Relaxed point defects in Sc3MoN4 (P2/c)

Each is one defect in a periodic cell, named by the atoms that it adds and removes. Nearby atoms may have rearranged, and its site needn't be the most stable one. Unless it was free, the lattice is the bulk crystal's, which may come from another functional.

One N vacancy (Mo12N47Sc36, net moment 1 μB), relaxed in r2SCAN:
95
Lattice="-9.1354 0 -5.0776 -1.9053 -6.2784 -10.1844 1.9053 -6.2784 10.1844" pbc="T T T"
Sc -6.916 -7.067 -11.453
Mo -9.631 -5.575 -11.504
N -8.727 -7.061 -10.18
N -6 -5.481 -10.171
N -8.735 -3.943 -10.178
Sc -7.798 -8.61 -8.915
Mo -5.069 -6.99 -8.932
Sc -7.806 -5.488 -8.905
Sc -2.426 -5.508 -8.846
N -4.175 -8.613 -7.638
N -6.882 -7.072 -7.627
N -1.466 -7.081 -7.619
N -9.591 -5.475 -7.628
N -4.162 -5.484 -7.623
N -6.864 -3.944 -7.625
Sc -8.736 -10.151 -6.41
Sc -5.962 -8.658 -6.363
Sc -8.684 -7.06 -6.346
Sc -3.23 -7.077 -6.344
Mo -5.964 -5.577 -6.335
Sc -8.682 -3.941 -6.345
Sc -3.238 -3.933 -6.345
Sc -5.972 -2.346 -6.34
N -5.058 -10.225 -5.104
N -7.759 -8.634 -5.09
N -2.298 -8.611 -5.074
N -5.039 -7.081 -5.086
N -7.773 -5.48 -5.074
N -2.311 -5.489 -5.076
N -5.061 -3.944 -5.078
N -7.756 -2.323 -5.069
Sc -6.835 -10.168 -3.791
Sc -1.403 -10.193 -3.829
Sc -4.118 -8.625 -3.816
Mo -6.843 -6.98 -3.827
Mo -1.411 -6.983 -3.764
Sc -4.123 -5.487 -3.81
Sc -6.851 -3.906 -3.8
Sc -1.393 -3.915 -3.827
Sc -4.14 -2.321 -3.816
Mo -6.879 -0.7 -3.757
N -5.919 -11.76 -2.551
N -5.95 -8.629 -2.55
N -8.645 -10.226 -2.545
N -3.183 -10.225 -2.537
N -0.487 -8.617 -2.535
N -8.653 -7.076 -2.529
N -3.219 -7.085 -2.533
N -5.928 -5.49 -2.54
N -8.636 -3.947 -2.528
N -3.179 -3.948 -2.546
N -5.941 -2.347 -2.52
N -0.48 -2.322 -2.538
N -3.204 -0.791 -2.54
Mo -2.278 -11.853 -1.258
Sc -5.006 -10.228 -1.261
Sc -7.736 -8.645 -1.257
Sc -2.297 -8.638 -1.257
Sc -5.007 -7.069 -1.258
Mo -2.258 -5.581 -1.317
Sc -5.014 -3.942 -1.267
Sc -2.286 -2.374 -1.274
Sc -7.733 -2.349 -1.269
Mo -7.738 -5.576 -1.242
N -1.356 -10.24 0.01
N -4.07 -8.615 0.016
N -6.807 -7.078 0.007
N -1.362 -7.073 0.001
N -4.083 -5.492 0.01
N -1.377 -3.951 -0.009
N -6.835 -3.948 0.017
N -4.072 -2.333 0.002
N -1.359 -0.805 -0.004
Sc -3.183 -10.185 1.294
Sc -5.893 -8.617 1.282
Sc -0.439 -8.627 1.276
Mo -3.182 -6.976 1.33
Sc -5.899 -5.485 1.293
Sc -0.435 -5.492 1.272
Sc -3.163 -3.917 1.267
Sc -0.437 -2.33 1.277
N -2.213 -5.482 2.537
N -2.267 -8.613 2.562
N -4.99 -7.071 2.563
N -7.699 -5.477 2.568
N -4.966 -3.947 2.555
Mo -3.988 -5.58 3.744
Sc -6.813 -7.098 3.82
Sc -1.322 -7.071 3.827
Sc -1.32 -3.935 3.819
N -0.388 -8.611 5.095
N -3.148 -7.054 5.086
N -0.414 -5.48 5.1
Mo 0.517 -6.976 6.353
Sc -2.235 -5.489 6.359
